Relaxed surfaces of Tc7CN2 (P-6m2)

Miller indices refer to the conventional cell with roughly a = 2.8 Å, c = 16.8 Å. A slab's termination, or an adsorbate's site, needn't be the most stable one. Unless it was free, the lattice is the bulk crystal's, which may come from another functional.

A (0001) slab with N2Tc6 beyond the crystal's formula (C2N6Tc20), relaxed in r2SCAN:
28
Lattice="2.8174 0 0 0 4.8799 0 0 0 38.1245" pbc="T T F"
N 1.409 4.206 7.583
Tc 0 3.244 8.52
Tc 1.409 0.891 8.638
Tc 0 1.562 10.735
Tc 1.409 4.085 10.684
Tc 0 3.241 12.827
Tc 1.409 0.79 12.858
N 0 1.614 14.209
N 1.409 4.048 14.18
Tc 1.409 0.795 15.604
Tc 0 3.24 15.593
Tc 0 1.608 17.69
Tc 1.409 4.048 17.689
C 1.409 0.793 19.062
C 0 3.234 19.062
Tc 0 1.608 20.434
Tc 1.409 4.048 20.435
Tc 1.409 0.795 22.52
Tc 0 3.24 22.532
N 0 1.614 23.916
N 1.409 4.048 23.945
Tc 1.409 0.79 25.267
Tc 0 3.241 25.297
Tc 0 1.562 27.389
Tc 1.409 4.085 27.44
Tc 1.409 0.891 29.487
Tc 0 3.244 29.605
N 1.409 4.206 30.542

A (0001) slab with N2Tc3 beyond the crystal's formula (CN4Tc10), relaxed in r2SCAN:
15
Lattice="2.8174 0 0 -1.4087 2.44 0 0 0 38.1245" pbc="T T F"
N 0 1.627 7.475
Tc 1.409 0.813 8.498
Tc 0 1.627 10.729
Tc 1.409 0.813 12.846
N 0 1.627 14.19
Tc 1.409 0.813 15.602
Tc 0 1.627 17.69
C 1.409 0.813 19.062
Tc 0 1.627 20.435
Tc 1.409 0.813 22.522
N 0 1.627 23.935
Tc 1.409 0.813 25.278
Tc 0 1.627 27.396
Tc 1.409 0.813 29.626
N 0 1.627 30.649

A (0001) slab with CTc beyond the crystal's formula (C4N6Tc22), relaxed in r2SCAN:
32
Lattice="2.8174 0 0 0 4.8799 0 0 0 40.8945" pbc="T T F"
N 1.409 4.168 7.577
Tc 0 3.237 8.547
Tc 1.409 0.854 8.642
Tc 0 1.606 10.713
Tc 1.409 4.069 10.695
C 1.409 0.8 12.105
C 0 3.241 12.053
Tc 0 1.619 13.469
Tc 1.409 4.054 13.452
Tc 1.409 0.8 15.553
Tc 0 3.248 15.55
N 0 1.618 16.955
N 1.409 4.056 16.953
Tc 1.409 0.803 18.31
Tc 0 3.244 18.309
Tc 0 1.618 20.447
Tc 1.409 4.056 20.447
Tc 1.409 0.803 22.585
Tc 0 3.244 22.586
N 0 1.618 23.94
N 1.409 4.056 23.942
Tc 1.409 0.8 25.342
Tc 0 3.248 25.344
Tc 0 1.619 27.426
Tc 1.409 4.054 27.443
C 1.409 0.8 28.79
C 0 3.241 28.842
Tc 0 1.606 30.181
Tc 1.409 4.069 30.2
Tc 1.409 0.854 32.253
Tc 0 3.237 32.347
N 1.409 4.168 33.317
